Relaxed surfaces of In13S3P11 (Cc)

Miller indices refer to the conventional cell with roughly a = 13.7 Å, b = 28.9 Å, c = 7.1 Å, beta = 100.0°. A slab's termination, or an adsorbate's site, needn't be the most stable one. Unless it was free, the lattice is the bulk crystal's, which may come from another functional.

A (010) slab (26 In, 22 P and 6 S atoms), relaxed in r2SCAN+rVV10:
54
Lattice="7.1605 0 0 -2.3818 13.4917 0 0 0 26.8996" pbc="T T F"
P 3.479 7.46 6.925
P 5.803 4.123 6.96
S 1.257 10.998 7.206
S 1.208 0.877 7.261
In 5.689 6.532 7.644
In 3.313 9.833 7.62
In 0.832 3.208 7.665
In 0.032 0.079 9.231
S 4.777 0.839 9.237
In 4.83 3.358 9.206
In 2.449 6.77 9.177
In 0.085 10.209 9.191
P 4.837 11.027 9.238
P 2.439 4.229 9.311
P 0.059 7.646 9.298
In 3.643 0.054 11.343
P 5.995 4.229 11.339
P 3.623 7.621 11.313
P 1.264 11.006 11.328
P 1.234 0.876 11.355
In 1.244 3.415 11.417
In -1.134 6.78 11.393
In 3.669 10.169 11.354
P 4.833 0.886 13.434
In 2.467 6.806 13.43
In 0.087 10.174 13.43
P 4.848 11.011 13.432
In 0.077 0.06 13.47
In 4.858 3.428 13.469
P 2.459 4.265 13.468
P 0.062 7.632 13.466
In 3.637 0.034 15.507
In 1.28 3.423 15.546
P 3.624 7.622 15.545
In 3.633 10.161 15.483
P 1.234 0.875 15.586
P 6.035 4.26 15.572
In -1.129 6.8 15.557
P 1.224 10.975 15.56
P 4.83 0.9 17.602
P 4.829 10.975 17.589
In 0.059 0.024 17.723
In 4.856 3.463 17.709
P 2.448 4.281 17.661
In 2.422 6.825 17.669
S 0.006 7.585 17.663
In 0.059 10.103 17.693
In 3.221 9.954 19.234
In 0.924 3.088 19.279
In 0.917 13.278 19.255
S 3.598 7.622 19.638
S 6.028 4.252 19.694
P 1.031 10.868 19.94
P 1.09 0.714 19.975

A (110) slab (52 In, 44 P and 12 S atoms), relaxed in r2SCAN+rVV10 with the first 42 atoms held:
108
Lattice="14.3209 0 0 -1.1909 15.954 0 0 0 26.5663" pbc="T T F"
P 1.21 15.492 11.116
P 8.371 15.492 11.116
In 0.009 13.25 11.214
In 7.169 13.25 11.214
P 3.591 6.523 11.448
P 10.752 6.523 11.448
In 2.393 4.303 11.626
In 9.553 4.303 11.626
P 4.777 13.593 11.989
P 11.937 13.593 11.989
In 3.581 11.348 12.053
In 10.742 11.348 12.053
P -0.003 4.682 12.364
P 7.158 4.682 12.364
In 5.992 2.442 12.542
In 13.152 2.442 12.542
In -0.012 9.462 12.874
In 7.149 9.462 12.874
P 1.193 11.705 12.856
P 8.354 11.705 12.856
P 3.589 2.788 13.292
P 10.75 2.788 13.292
In 2.412 0.544 13.45
In 9.572 0.544 13.45
P 4.766 9.821 13.706
P 11.926 9.821 13.706
In 3.569 7.58 13.752
In 10.729 7.58 13.752
P 0.011 0.908 14.193
P 7.172 0.908 14.193
In 4.805 14.613 14.317
In 11.966 14.613 14.317
P 1.185 7.987 14.562
P 8.346 7.987 14.562
In 0.001 5.739 14.67
In 7.162 5.739 14.67
P 2.412 14.956 15.106
P 9.572 14.956 15.106
In 1.185 12.73 15.182
In 8.346 12.73 15.182
P 4.773 6.124 15.46
P 11.934 6.124 15.46
In 6.085 14.491 6.916
P 1.045 15.426 7.238
S 1.31 9.217 7.541
S 8.544 9.376 7.518
In 13.226 14.067 7.738
P 10.712 14.092 7.753
P 2.901 14.275 7.781
In 2.321 11.751 8.325
In 9.623 11.759 8.305
S 13.05 5.125 8.405
S 5.801 5.16 8.401
P 7.209 12.565 8.784
In 8.462 0.683 8.973
In 13.578 9.779 9.017
In 6.535 10.167 8.958
P -0.056 12.149 8.988
In 4.875 3.091 9.145
In 11.974 3.108 9.119
In 1.382 0.908 9.28
S 9.544 3.197 9.34
S 2.385 3.269 9.295
In 2.462 8.294 9.73
P 3.951 10.357 9.706
In 9.528 8.303 9.77
P 11.101 10.256 9.774
P 6.101 1.259 10.231
P 13.267 1.259 10.167
In 3.523 15.021 10.219
In 10.684 14.978 10.194
In 5.964 6.125 10.65
In 13.105 6.092 10.647
P 7.156 8.363 10.641
P 0.127 8.216 10.745
In 3.799 3.807 15.611
In 10.938 3.731 15.667
In 4.709 10.801 16.043
In 11.868 10.886 16.008
P 5.954 13.034 16.029
P 13.143 13.079 16.053
P 1.223 4.032 16.177
P 8.489 4.177 16.171
In 14.167 1.831 16.611
In 7.191 2.026 16.57
In 1.191 8.956 16.9
In 8.277 8.958 16.91
S 2.342 11.206 16.888
S 9.5 11.184 16.873
In 10.693 0.208 17.42
In 11.396 7.444 17.492
In 2.113 15.734 17.532
P 11.939 2.454 17.558
P 5.006 2.944 17.674
S 5.889 9.298 17.733
S 13.047 9.352 17.702
In 4.747 6.982 17.829
In 1.656 5.645 17.9
In 5.755 14.736 17.931
In 12.776 14.66 18.051
In 7.922 5.508 18.197
P 8.391 0.694 18.402
P 1.164 0.629 18.477
P 9.3 7.58 18.833
P 2.408 7.717 18.834
P 5.592 4.719 18.942
S 10.578 14.434 18.884
S 3.599 14.566 19.014
